Relaxed surfaces of RuNi7Rh8Mg8In8 (I-4m2)

Miller indices refer to the conventional cell with roughly a = 8.8 Å, c = 12.4 Å. A slab's termination, or an adsorbate's site, needn't be the most stable one. Unless it was free, the lattice is the bulk crystal's, which may come from another functional.

A (100) slab (16 In, 16 Mg, 14 Ni, 16 Rh and 2 Ru atoms), relaxed in RPBE with the first 32 atoms held:
64
Lattice="9.0286 0 0 0 12.5568 0 0 0 21.1991" pbc="T T F"
Ni 2.249 0 9.475
Ni 6.779 0 9.475
Mg 0 1.585 9.47
Mg 4.514 1.575 9.466
Rh 2.253 3.139 9.463
Rh 6.775 3.139 9.463
In 4.514 4.744 9.474
In 0 4.766 9.466
Ni 2.265 6.278 9.459
Ni 6.764 6.278 9.459
Mg 0 7.853 9.468
Mg 4.514 7.863 9.465
Rh 2.261 9.418 9.471
Rh 6.767 9.418 9.471
In 0 11.022 9.46
In 4.514 11.044 9.468
Ru 0 0 11.724
In 2.264 1.535 11.724
In 6.765 1.535 11.724
Rh 4.514 3.139 11.724
Rh 0 3.176 11.724
Mg 2.256 4.704 11.724
Mg 6.772 4.704 11.724
Ni 0 6.278 11.724
Ni 4.514 6.28 11.724
In 2.258 7.791 11.724
In 6.771 7.791 11.724
Rh 0 9.381 11.724
Rh 4.514 9.418 11.724
Mg 2.255 10.972 11.724
Mg 6.774 10.972 11.724
Ni 4.514 12.555 11.724
In 2.282 1.53 7.078
In 6.747 1.53 7.078
Mg 2.223 4.681 7.094
Mg 6.805 4.681 7.094
In 2.273 7.829 7.056
In 6.755 7.829 7.056
Mg 2.244 10.979 7.124
Mg 6.785 10.979 7.124
Rh 0 3.051 7.32
Rh 4.514 3.114 7.301
Ru 4.514 6.274 7.318
Rh 0 9.35 7.318
Rh 4.514 9.428 7.321
Ni 0 0.091 7.37
Ni 4.514 0.054 7.393
Ni 0 6.375 7.379
Ni 2.258 6.21 13.818
Ni 6.771 6.21 13.818
Ni 2.258 12.475 13.799
Ni 6.77 12.475 13.799
Rh 2.262 3.217 13.877
Rh 6.766 3.217 13.877
Rh 2.269 9.45 13.881
Rh 6.76 9.45 13.881
Mg 0 1.608 14.058
Mg 4.514 1.593 14.069
In 0 4.752 14.117
In 4.514 4.756 14.124
Mg 0 7.859 14.077
Mg 4.514 7.861 14.082
In 0 10.997 14.093
In 4.514 11.02 14.117

A (100) slab (16 In, 16 Mg, 14 Ni, 16 Rh and 2 Ru atoms), relaxed in RPBE with the first 32 atoms held:
64
Lattice="9.0286 0 0 0 12.5568 0 0 0 21.1991" pbc="T T F"
In 2.282 1.53 5.828
In 6.747 1.53 5.828
Mg 2.223 4.681 5.844
Mg 6.805 4.681 5.844
In 2.273 7.829 5.806
In 6.755 7.829 5.806
Mg 2.244 10.979 5.874
Mg 6.785 10.979 5.874
Ni 0 0.091 6.12
Ni 4.514 0.054 6.143
Rh 0 3.051 6.07
Rh 4.514 3.114 6.051
Ru 4.514 6.274 6.068
Ni 0 6.375 6.129
Rh 0 9.35 6.068
Rh 4.514 9.428 6.071
Ni 2.249 0 8.225
Ni 6.779 0 8.225
Mg 0 1.585 8.22
Mg 4.514 1.575 8.216
Rh 2.253 3.139 8.213
Rh 6.775 3.139 8.213
In 4.514 4.744 8.224
In 0 4.766 8.216
Ni 2.265 6.278 8.209
Ni 6.764 6.278 8.209
Mg 0 7.853 8.218
Mg 4.514 7.863 8.215
Rh 2.261 9.418 8.221
Rh 6.767 9.418 8.221
In 0 11.022 8.21
In 4.514 11.044 8.218
In 2.267 1.549 10.444
In 6.761 1.549 10.444
Mg 2.257 4.703 10.399
Mg 6.771 4.703 10.399
In 2.259 7.79 10.437
In 6.769 7.79 10.437
Mg 2.258 10.947 10.403
Mg 6.77 10.947 10.403
Rh 0 3.183 10.49
Rh 4.514 3.153 10.489
Ni 0 6.272 10.503
Rh 0 9.372 10.488
Rh 4.514 9.408 10.486
Ni 4.514 12.545 10.54
Ni 4.514 6.276 10.557
Ru 0 12.547 10.559
Ni 2.263 6.197 12.52
Ni 6.766 6.197 12.52
Ni 2.257 12.453 12.491
Ni 6.771 12.453 12.491
Rh 2.261 3.24 12.594
Rh 6.767 3.24 12.594
Rh 2.268 9.447 12.599
Rh 6.761 9.447 12.599
Mg 0 1.623 12.822
Mg 4.514 1.601 12.814
Mg 0 7.85 12.826
Mg 4.514 7.863 12.844
In 0 4.76 12.868
In 4.514 4.753 12.89
In 0 10.976 12.866
In 4.514 11.007 12.867

A (100) slab (16 In, 16 Mg, 14 Ni, 16 Rh and 2 Ru atoms), relaxed in RPBE with the first 32 atoms held:
64
Lattice="9.0286 0 0 0 12.5568 0 0 0 21.1991" pbc="T T F"
In 0 4.752 5.832
In 4.514 4.756 5.825
In 4.514 11.02 5.832
Mg 0 1.608 5.891
Mg 4.514 1.593 5.88
Mg 0 7.859 5.872
Mg 4.514 7.861 5.867
In 0 10.997 5.856
Rh 2.262 3.217 6.072
Rh 6.766 3.217 6.072
Ni 2.258 6.21 6.131
Ni 6.771 6.21 6.131
Rh 2.269 9.45 6.068
Rh 6.76 9.45 6.068
Ni 2.258 12.475 6.15
Ni 6.77 12.475 6.15
Ru 0 0 8.225
In 2.264 1.535 8.225
In 6.765 1.535 8.225
Rh 4.514 3.139 8.225
Rh 0 3.176 8.225
Mg 2.256 4.704 8.225
Mg 6.772 4.704 8.225
Ni 0 6.278 8.225
Ni 4.514 6.28 8.225
In 2.258 7.791 8.225
In 6.771 7.791 8.225
Rh 0 9.381 8.225
Rh 4.514 9.418 8.225
Mg 2.255 10.972 8.225
Mg 6.774 10.972 8.225
Ni 4.514 12.555 8.225
Mg 0 1.595 10.385
In 4.514 4.746 10.394
Mg 0 7.861 10.39
In 4.514 11.043 10.409
Ni 2.249 0.012 10.523
Ni 6.78 0.012 10.523
Mg 4.514 1.603 10.457
Rh 2.255 3.147 10.505
Rh 6.774 3.147 10.505
In 0 4.762 10.479
Mg 4.514 7.856 10.477
Rh 2.266 9.407 10.5
Rh 6.763 9.407 10.5
In 0 11.013 10.487
Ni 2.26 6.291 10.563
Ni 6.768 6.291 10.563
Ni 0 0.172 12.527
Ni 0 6.462 12.519
Ni 4.514 12.549 12.513
Rh 0 2.972 12.591
Rh 4.514 3.218 12.633
Ru 4.514 6.191 12.609
Rh 0 9.274 12.596
Rh 4.514 9.496 12.606
Mg 2.191 10.979 12.826
Mg 6.837 10.979 12.826
In 2.338 1.539 12.876
In 6.691 1.539 12.876
Mg 2.146 4.683 12.868
Mg 6.882 4.683 12.868
In 2.329 7.833 12.92
In 6.699 7.833 12.92

A (100) slab with N added as an adsorbate (16 In, 16 Mg, 1 N, 14 Ni, 16 Rh and 2 Ru atoms), relaxed in RPBE with the first 32 atoms held:
65
Lattice="9.0286 0 0 0 12.5568 0 0 0 21.1991" pbc="T T F"
In 0 4.752 5.832
In 4.514 4.756 5.825
In 4.514 11.02 5.832
Mg 0 1.608 5.891
Mg 4.514 1.593 5.88
Mg 0 7.859 5.872
Mg 4.514 7.861 5.867
In 0 10.997 5.856
Rh 2.262 3.217 6.072
Rh 6.766 3.217 6.072
Ni 2.258 6.21 6.131
Ni 6.771 6.21 6.131
Rh 2.269 9.45 6.068
Rh 6.76 9.45 6.068
Ni 2.258 12.475 6.15
Ni 6.77 12.475 6.15
Ru 0 0 8.225
In 2.264 1.535 8.225
In 6.765 1.535 8.225
Rh 4.514 3.139 8.225
Rh 0 3.176 8.225
Mg 2.256 4.704 8.225
Mg 6.772 4.704 8.225
Ni 0 6.278 8.225
Ni 4.514 6.28 8.225
In 2.258 7.791 8.225
In 6.771 7.791 8.225
Rh 0 9.381 8.225
Rh 4.514 9.418 8.225
Mg 2.255 10.972 8.225
Mg 6.774 10.972 8.225
Ni 4.514 12.555 8.225
Mg 0.001 1.591 10.388
Mg 4.515 1.581 10.395
In 4.514 4.75 10.38
Mg 0 7.854 10.404
Mg 4.515 7.878 10.404
In 4.514 11.03 10.449
Ni 2.256 0.006 10.526
Ni 6.774 0.005 10.524
Rh 2.285 3.146 10.536
Rh 6.745 3.148 10.535
In 0.001 4.752 10.482
Rh 2.266 9.401 10.501
Rh 6.763 9.402 10.5
In 0.001 11.01 10.471
Ni 2.29 6.278 10.612
Ni 6.74 6.276 10.613
Ni -0.001 0.116 12.526
Ni 4.511 0.112 12.492
Ni 9.027 6.427 12.535
Rh 9.027 2.97 12.591
Rh 0 9.329 12.595
Rh 4.513 9.347 12.609
Rh 4.514 3.181 12.731
Ru 4.515 6.163 12.719
Mg 2.251 10.965 12.832
Mg 6.775 10.966 12.829
In 2.274 1.503 12.89
In 6.753 1.501 12.886
Mg 2.083 4.668 12.92
Mg 6.945 4.667 12.926
In 2.25 7.841 12.93
In 6.778 7.843 12.927
N 4.534 4.754 13.791

A (100) slab with O added as an adsorbate (16 In, 16 Mg, 14 Ni, 1 O, 16 Rh and 2 Ru atoms), relaxed in RPBE with the first 32 atoms held:
65
Lattice="9.0286 0 0 0 12.5568 0 0 0 21.1991" pbc="T T F"
In 0 4.752 5.832
In 4.514 4.756 5.825
In 4.514 11.02 5.832
Mg 0 1.608 5.891
Mg 4.514 1.593 5.88
Mg 0 7.859 5.872
Mg 4.514 7.861 5.867
In 0 10.997 5.856
Rh 2.262 3.217 6.072
Rh 6.766 3.217 6.072
Ni 2.258 6.21 6.131
Ni 6.771 6.21 6.131
Rh 2.269 9.45 6.068
Rh 6.76 9.45 6.068
Ni 2.258 12.475 6.15
Ni 6.77 12.475 6.15
Ru 0 0 8.225
In 2.264 1.535 8.225
In 6.765 1.535 8.225
Rh 4.514 3.139 8.225
Rh 0 3.176 8.225
Mg 2.256 4.704 8.225
Mg 6.772 4.704 8.225
Ni 0 6.278 8.225
Ni 4.514 6.28 8.225
In 2.258 7.791 8.225
In 6.771 7.791 8.225
Rh 0 9.381 8.225
Rh 4.514 9.418 8.225
Mg 2.255 10.972 8.225
Mg 6.774 10.972 8.225
Ni 4.514 12.555 8.225
Mg 0 1.596 10.367
In 4.514 4.742 10.372
Mg 0 7.838 10.404
In 4.514 11.049 10.38
Ni 2.245 0.01 10.511
Ni 6.784 0.01 10.511
Mg 4.514 1.613 10.485
Rh 2.237 3.163 10.544
Rh 6.791 3.163 10.544
In 0 4.768 10.476
Mg 4.514 7.866 10.496
Rh 2.264 9.413 10.496
Rh 6.764 9.413 10.496
In 0 11.009 10.475
Ni 2.266 6.275 10.587
Ni 6.762 6.275 10.587
Ni 0 0.167 12.491
Ni 4.514 12.443 12.537
Ru 4.514 6.127 12.607
Rh 0 9.279 12.57
Rh 4.514 9.589 12.61
Rh 0 2.762 12.665
Rh 4.514 3.332 12.662
Ni 0 6.634 12.71
Mg 2.145 10.984 12.842
Mg 6.884 10.984 12.842
In 2.422 1.519 12.859
In 6.606 1.519 12.859
Mg 2.018 4.698 12.949
Mg 7.011 4.698 12.949
In 2.394 7.869 12.91
In 6.635 7.869 12.91
O 0 4.847 13.381

A (100) slab with O added as an adsorbate (16 In, 16 Mg, 14 Ni, 1 O, 16 Rh and 2 Ru atoms), relaxed in RPBE with the first 32 atoms held:
65
Lattice="9.0286 0 0 0 12.5568 0 0 0 21.1991" pbc="T T F"
In 0 4.752 5.832
In 4.514 4.756 5.825
In 4.514 11.02 5.832
Mg 0 1.608 5.891
Mg 4.514 1.593 5.88
Mg 0 7.859 5.872
Mg 4.514 7.861 5.867
In 0 10.997 5.856
Rh 2.262 3.217 6.072
Rh 6.766 3.217 6.072
Ni 2.258 6.21 6.131
Ni 6.771 6.21 6.131
Rh 2.269 9.45 6.068
Rh 6.76 9.45 6.068
Ni 2.258 12.475 6.15
Ni 6.77 12.475 6.15
Ru 0 0 8.225
In 2.264 1.535 8.225
In 6.765 1.535 8.225
Rh 4.514 3.139 8.225
Rh 0 3.176 8.225
Mg 2.256 4.704 8.225
Mg 6.772 4.704 8.225
Ni 0 6.278 8.225
Ni 4.514 6.28 8.225
In 2.258 7.791 8.225
In 6.771 7.791 8.225
Rh 0 9.381 8.225
Rh 4.514 9.418 8.225
Mg 2.255 10.972 8.225
Mg 6.774 10.972 8.225
Ni 4.514 12.555 8.225
Mg 4.528 1.606 10.435
Mg 9.026 1.583 10.372
In 4.502 4.751 10.411
Mg 4.532 7.848 10.441
Mg 9.026 7.865 10.384
In 4.513 11.037 10.431
Ni 2.257 0.005 10.517
Ni 6.783 0 10.519
Rh 2.271 3.124 10.517
Rh 6.764 3.165 10.527
In 0.002 4.755 10.479
Rh 2.274 9.401 10.496
Rh 6.763 9.415 10.493
In 0.008 11.009 10.477
Ni 2.276 6.306 10.571
Ni 6.765 6.26 10.612
Ni 4.494 0.068 12.499
Ni 9.012 0.139 12.518
Ni 8.999 6.472 12.508
Rh 9.018 2.929 12.573
Rh 0 9.301 12.588
Rh 4.494 9.393 12.595
Rh 4.445 3.219 12.714
Ru 4.489 6.153 12.727
Mg 2.039 4.688 12.84
Mg 2.216 10.965 12.831
Mg 6.782 10.972 12.825
In 2.293 1.515 12.885
In 6.699 1.52 12.864
In 2.274 7.819 12.925
In 6.73 7.855 12.901
Mg 7.022 4.666 12.997
O 5.217 4.773 13.854

A (100) slab with O added as an adsorbate (16 In, 16 Mg, 14 Ni, 1 O, 16 Rh and 2 Ru atoms), relaxed in RPBE with the first 32 atoms held:
65
Lattice="9.0286 0 0 0 12.5568 0 0 0 21.1991" pbc="T T F"
In 2.282 1.53 5.828
In 6.747 1.53 5.828
Mg 2.223 4.681 5.844
Mg 6.805 4.681 5.844
In 2.273 7.829 5.806
In 6.755 7.829 5.806
Mg 2.244 10.979 5.874
Mg 6.785 10.979 5.874
Ni 0 0.091 6.12
Ni 4.514 0.054 6.143
Rh 0 3.051 6.07
Rh 4.514 3.114 6.051
Ru 4.514 6.274 6.068
Ni 0 6.375 6.129
Rh 0 9.35 6.068
Rh 4.514 9.428 6.071
Ni 2.249 0 8.225
Ni 6.779 0 8.225
Mg 0 1.585 8.22
Mg 4.514 1.575 8.216
Rh 2.253 3.139 8.213
Rh 6.775 3.139 8.213
In 4.514 4.744 8.224
In 0 4.766 8.216
Ni 2.265 6.278 8.209
Ni 6.764 6.278 8.209
Mg 0 7.853 8.218
Mg 4.514 7.863 8.215
Rh 2.261 9.418 8.221
Rh 6.767 9.418 8.221
In 0 11.022 8.21
In 4.514 11.044 8.218
Mg 2.277 10.953 10.339
In 2.277 1.55 10.436
In 6.771 1.534 10.384
Mg 2.262 4.721 10.381
In 6.779 7.783 10.391
Rh 4.517 3.146 10.485
Rh 0.002 3.176 10.483
Mg 6.771 4.696 10.461
Ni 0.006 6.287 10.523
In 2.258 7.791 10.456
Rh 0.02 9.363 10.537
Rh 4.5 9.381 10.528
Mg 6.774 10.931 10.47
Ni 4.529 12.544 10.53
Ni 4.515 6.298 10.599
Ru 0.022 12.539 10.564
Ni 2.194 12.378 12.44
Ni 6.737 0.105 12.53
Rh 6.747 3.04 12.613
Rh 2.237 3.279 12.553
Ni 6.738 6.389 12.575
Rh 6.731 9.219 12.644
Ni 2.246 5.926 12.695
Rh 2.233 9.784 12.656
Mg 0.068 1.604 12.844
Mg 4.391 1.577 12.829
In 8.884 4.712 12.847
In 4.617 4.699 12.87
Mg 0.197 7.849 12.911
Mg 4.267 7.863 12.932
In 4.647 11.033 12.851
In 8.823 10.996 12.875
O 2.232 7.713 13.364

A (100) slab (24 In, 24 Mg, 21 Ni, 24 Rh and 3 Ru atoms), relaxed in r2SCAN with the first 32 atoms held:
96
Lattice="8.8462 0 0 0 12.3181 0 0 0 25.4895" pbc="T T F"
Ni 2.206 0 11.639
Ni 6.64 0 11.639
Mg 4.423 1.541 11.647
Mg 0 1.552 11.644
Rh 2.207 3.08 11.649
Rh 6.639 3.08 11.649
In 0 4.685 11.645
In 4.423 4.66 11.633
Mg 0 7.7 11.642
Mg 4.423 7.711 11.646
Rh 2.216 9.239 11.641
Rh 6.63 9.239 11.641
In 4.423 10.844 11.645
Ni 2.217 6.159 11.65
Ni 6.629 6.159 11.65
In 0 10.819 11.657
Ni 0 0.002 13.856
Ni 4.423 0 13.856
In 2.211 1.474 13.856
In 6.635 1.474 13.856
Rh 4.423 3.043 13.856
Rh 0 3.08 13.856
Mg 2.213 4.607 13.856
Mg 6.633 4.607 13.856
Ni 0 6.157 13.856
Ru 4.423 6.159 13.856
In 2.2 7.658 13.856
In 6.646 7.658 13.856
Rh 0 9.239 13.856
Rh 4.423 9.275 13.856
Mg 2.214 10.777 13.856
Mg 6.632 10.777 13.856
Mg 0 1.593 7.12
Mg 4.423 1.579 7.118
In 0 4.677 7.089
In 4.423 4.676 7.08
Mg 0 7.701 7.114
Mg 4.423 7.708 7.108
In 0 10.777 7.089
In 4.423 10.802 7.093
Rh 2.216 3.192 7.357
Rh 6.63 3.192 7.357
Ni 2.216 6.057 7.441
Ni 6.63 6.057 7.441
Rh 2.222 9.282 7.352
Rh 6.624 9.282 7.352
Ni 2.219 12.2 7.46
Ni 6.627 12.2 7.46
In 2.226 1.515 9.444
In 6.62 1.515 9.444
Rh 0 3.122 9.423
Rh 4.423 3.088 9.427
Ni 0 6.156 9.408
Ni 4.423 6.156 9.373
Rh 0 9.192 9.425
Rh 4.423 9.231 9.43
Ru 0 12.315 9.364
Ni 4.423 12.312 9.36
Mg 2.21 4.616 9.505
Mg 6.636 4.616 9.505
In 2.214 7.634 9.451
In 6.632 7.634 9.451
Mg 2.213 10.743 9.5
Mg 6.633 10.743 9.5
Mg 4.423 1.557 15.989
In 0 4.679 16.025
Mg 0 7.728 16.034
Mg 4.423 7.724 15.984
In 0 10.825 16.006
Ni 2.224 0.006 16.147
Ni 6.622 0.006 16.147
Mg 0 1.539 16.053
Rh 2.201 3.07 16.081
Rh 6.645 3.07 16.081
In 4.423 4.652 16.086
Ni 2.217 6.162 16.112
Ni 6.629 6.162 16.112
Rh 2.211 9.25 16.087
Rh 6.635 9.25 16.087
In 4.423 10.832 16.077
Ni 0 6.205 18.037
Ni 4.423 0.17 18.05
Rh 4.423 2.965 18.146
Rh 0 3.106 18.149
Ni 4.423 6.319 18.064
Rh 4.423 9.087 18.138
Rh 0 9.261 18.169
Ru 0 12.276 18.158
In 2.173 1.52 18.448
In 6.673 1.52 18.448
Mg 2.251 4.614 18.381
Mg 6.595 4.614 18.381
In 2.153 7.657 18.404
In 6.693 7.657 18.404
Mg 2.293 10.748 18.422
Mg 6.553 10.748 18.422

A (112) slab (24 In, 24 Mg, 21 Ni, 24 Rh and 3 Ru atoms), relaxed in r2SCAN with the first 32 atoms held:
96
Lattice="8.7784 0 0 0 12.5104 0 0 0 25.4859" pbc="T T F"
Ru 8.642 0 11.646
In 2.036 1.572 11.611
Rh 4.253 3.128 11.646
Ni 8.642 3.12 11.646
Mg 2.058 4.693 11.648
Mg 6.448 4.693 11.644
Rh 4.253 6.261 11.646
Ni 8.642 6.255 11.646
In 2.012 7.819 11.599
Rh 4.253 9.383 11.646
Ni 8.642 9.391 11.646
Mg 6.44 10.947 11.636
Rh 4.253 12.504 11.646
In 6.471 1.572 11.681
In 6.494 7.819 11.693
Mg 2.067 10.947 11.655
Ni 6.419 0 13.835
Mg 4.217 1.562 13.84
Mg 8.618 1.563 13.849
Rh 2.02 3.128 13.845
Ni 6.415 3.128 13.842
In 8.562 4.691 13.793
Rh 1.999 6.255 13.814
Ni 6.408 6.255 13.846
Mg 4.21 7.818 13.832
Mg 8.611 7.817 13.84
Rh 2.029 9.383 13.836
Ni 6.412 9.383 13.839
In 8.574 10.938 13.817
Rh 2.05 0 13.866
In 4.254 4.683 13.864
In 4.266 10.946 13.887
In 2.137 1.56 7.104
In 6.523 1.566 7.108
Mg 2.173 4.668 7.074
In 2.11 7.847 7.053
In 6.558 7.808 7.104
Mg 2.167 10.967 7.125
Mg 6.498 4.691 7.152
Mg 6.49 10.955 7.172
Rh 8.745 0.017 7.389
Rh 8.758 3.107 7.426
Rh 8.777 6.258 7.425
Ru 4.287 6.373 7.371
Rh 8.752 9.382 7.407
Ni 4.293 0.203 7.501
Ni 4.307 2.956 7.478
Ni 4.311 9.188 7.493
Ni 2.093 0.015 9.404
Ni 2.094 3.116 9.382
Rh 6.467 3.134 9.428
In 4.23 4.688 9.424
Ni 2.083 6.273 9.375
Ni 2.102 9.361 9.376
Rh 6.451 9.382 9.424
In 4.221 10.947 9.406
Rh 6.44 12.506 9.405
Mg 8.659 1.557 9.477
In 8.718 4.686 9.538
Rh 6.493 6.25 9.458
Mg 4.277 7.789 9.541
Mg 8.661 7.823 9.483
In 8.708 10.939 9.502
Mg 4.272 1.572 9.556
In 6.341 1.558 15.94
Mg 1.997 4.689 15.898
Mg 2.014 10.949 15.91
Mg 6.406 4.683 16.024
In 6.37 7.834 15.961
Mg 6.392 10.953 16.015
Rh 8.598 0.008 16.063
In 2.057 1.561 16.088
Ni 4.182 3.144 16.108
Rh 8.595 3.117 16.05
Ru 4.199 6.239 16.104
Rh 8.594 6.251 16.054
In 2.031 7.827 16.078
Ni 4.183 9.391 16.106
Rh 8.598 9.387 16.054
Ni 4.189 12.499 16.088
Ni 1.981 3.346 17.984
Ni 1.974 6.009 17.977
Ni 1.965 9.638 17.983
Ni 1.969 12.279 17.987
Rh 6.305 0.018 18.078
Rh 6.317 3.086 18.079
Rh 6.35 6.272 18.121
Rh 6.308 9.394 18.084
Mg 8.594 1.56 18.316
Mg 8.59 7.833 18.303
Mg 4.083 1.556 18.377
In 4.183 4.682 18.413
In 8.517 4.677 18.374
Mg 4.1 7.831 18.372
In 4.16 10.958 18.406
In 8.503 10.961 18.387

A (101) slab (16 In, 16 Mg, 14 Ni, 16 Rh and 2 Ru atoms), relaxed in r2SCAN with the first 28 atoms held:
64
Lattice="8.7784 0 0 -4.3212 7.6412 0 0 0 28.7868" pbc="T T F"
Rh -0.068 2.595 11.694
Ru 4.321 2.6 11.698
Ni -2.23 6.421 11.697
Rh 2.165 6.423 11.694
In 8.723 0.032 12.634
In 4.252 0.066 12.572
In 2.149 3.867 12.63
In 6.493 3.907 12.572
Ni 2.098 1.343 13.49
Rh 6.507 1.325 13.515
Rh -0.068 5.16 13.494
Ni 4.321 5.154 13.49
Mg -0.104 2.618 14.392
Mg 4.297 2.614 14.399
Mg -2.263 6.441 14.395
Mg 2.127 6.443 14.392
Rh 4.253 0.084 15.294
Ni 8.642 0.079 15.291
Ni 2.094 3.899 15.292
Rh 6.477 3.897 15.294
In 6.494 1.332 16.227
In 2.012 1.387 16.15
In -0.067 5.16 16.203
In 4.241 5.207 16.15
Ni -0.136 2.646 17.091
Rh 4.253 2.64 17.087
Rh -2.322 6.475 17.066
Ni 2.087 6.457 17.091
Mg 8.775 0.002 7.312
Mg 2.224 3.823 7.306
Rh 2.137 1.305 8.267
Rh 4.374 5.139 8.267
Ni 6.581 1.282 8.466
Ni 0.01 5.115 8.469
In 4.416 2.544 8.919
In -0.106 2.626 8.901
In -2.131 6.363 8.931
In 2.119 6.441 8.901
Ni 4.325 0.046 9.826
Ni 6.546 3.854 9.826
Rh 8.704 0.044 9.92
Rh 2.127 3.88 9.895
Mg 2.119 1.322 10.819
Mg 4.349 5.146 10.819
Mg 6.514 1.321 10.889
Mg -0.051 5.15 10.881
Mg 4.222 0.092 17.891
Mg 2.06 3.919 17.947
Mg 6.456 3.921 17.891
Mg 8.604 0.102 17.958
Rh 2.024 1.394 18.86
Rh 4.24 5.194 18.86
Ni 6.408 1.383 18.961
Ru -0.128 5.195 18.951
In 4.291 2.618 19.868
In -0.247 2.691 19.899
In -2.3 6.462 19.875
In 1.993 6.532 19.899
Ni 4.139 0.137 20.304
Ni 6.375 3.971 20.304
Rh 8.573 0.12 20.509
Rh 2.066 3.915 20.515
Mg 1.961 1.416 21.475
Mg 4.19 5.237 21.475

A (301) slab (32 In, 32 Mg, 28 Ni, 32 Rh and 4 Ru atoms), relaxed in r2SCAN with the first 52 atoms held:
128
Lattice="8.8462 0 0 -4.4231 18.9991 0 0 0 26.6024" pbc="T T F"
Mg 2.213 3.45 11.15
Mg 6.633 3.45 11.15
Mg 0 12.975 11.155
Mg 4.423 12.963 11.156
Ni 0 4.958 11.511
Ru 4.423 4.96 11.512
Rh -2.207 14.459 11.516
Rh 2.207 14.459 11.516
In 2.2 6.418 11.86
In 6.646 6.418 11.86
In 0 16.021 11.886
In 4.423 16 11.868
Rh 0 7.955 12.228
Rh 4.423 7.99 12.237
Ni -2.217 17.453 12.234
Ni 2.217 17.453 12.234
Mg 2.214 9.451 12.587
Mg 6.632 9.451 12.587
Mg 0 18.954 12.585
Mg 4.423 18.964 12.591
Rh 2.207 1.451 12.941
Rh 6.639 1.451 12.941
Ni 4.423 10.95 12.945
Ni 0 10.952 12.946
In 0 3.012 13.319
In 4.423 2.985 13.325
In -2.211 12.383 13.288
In 2.211 12.383 13.288
Ni 2.217 4.447 13.657
Ni 6.629 4.447 13.657
Rh 0 13.945 13.662
Rh 4.423 13.909 13.654
Mg 0 5.944 14.024
Mg 4.423 5.955 14.023
Mg -2.213 15.43 14.018
Mg 2.213 15.43 14.018
Rh 2.216 7.439 14.384
Rh 6.63 7.439 14.384
Ni 0 16.938 14.379
Ru 4.423 16.94 14.379
In 0 8.98 14.736
In -2.2 18.397 14.728
In 2.2 18.397 14.728
In 4.423 9.002 14.753
Rh 4.423 0.935 15.096
Rh 0 0.971 15.105
Ni -2.206 10.434 15.102
Ni 2.206 10.434 15.102
Mg 2.209 2.431 15.454
Mg 6.637 2.431 15.454
Mg 0 11.945 15.459
Mg 4.423 11.934 15.453
In 2.188 7.466 7.489
In 6.658 7.467 7.488
Ni -0.001 6.164 7.591
Ni 4.423 6.221 7.58
Rh 0 8.944 8.069
Rh 4.423 8.886 8.065
Mg -2.251 10.503 8.15
Mg 2.251 10.502 8.151
Mg 0 0.972 8.363
Mg 4.423 0.968 8.36
Rh 2.207 2.517 8.784
Rh 6.639 2.517 8.784
Ru 0 11.961 8.766
In -2.203 13.506 8.839
In 2.203 13.506 8.839
In 0 4.012 8.894
In 4.423 4.018 8.88
Ni 4.423 12.056 8.853
Ni 2.213 5.449 9.282
Ni 6.634 5.45 9.281
Rh 4.423 14.909 9.449
Rh 0 14.969 9.463
Mg -2.217 16.479 9.584
Mg 2.217 16.479 9.583
Mg 0 6.99 9.828
Mg 4.423 6.998 9.843
Rh 2.213 8.519 10.088
Rh 6.633 8.519 10.087
Ni 0 17.944 10.213
Ni 4.423 17.956 10.205
In 2.215 0.367 10.378
In 6.631 0.367 10.377
In 0 10.018 10.506
In 4.423 10.05 10.464
Ni -2.212 11.501 10.732
Ni 2.212 11.501 10.732
Rh 4.423 1.924 10.785
Rh 0 1.952 10.794
Ni 0 3.909 15.838
Rh -2.201 13.434 15.819
Rh 2.201 13.435 15.819
Ni 4.423 3.896 15.873
In 2.21 5.346 16.121
In 6.637 5.346 16.122
In 0 15.046 16.231
In 4.423 14.992 16.237
Ni -2.213 16.438 16.388
Ni 2.213 16.438 16.388
Rh 0 6.86 16.51
Rh 4.423 6.88 16.511
Mg 2.214 8.393 16.763
Mg 6.632 8.393 16.763
Mg 0 17.929 17.044
Mg 4.423 17.939 17.015
Rh 2.216 0.502 17.169
Rh 6.63 0.503 17.17
Ru 0 9.918 17.322
Ni 4.423 9.93 17.368
In 0 1.928 17.742
In 4.423 1.921 17.759
Ni 2.216 3.374 17.761
Ni 6.63 3.374 17.761
In -2.22 11.385 17.757
In 2.22 11.385 17.758
Rh 0 12.91 17.819
Rh 4.423 12.857 17.819
Mg -2.209 14.428 18.251
Mg 2.21 14.429 18.251
Mg 0 4.873 18.423
Mg 4.424 4.866 18.438
Rh 2.223 6.438 18.534
Rh 6.624 6.438 18.534
Ni 2.213 9.163 19.013
Ni 6.635 9.163 19.013
In 0.001 7.866 19.137
In 4.423 7.882 19.127
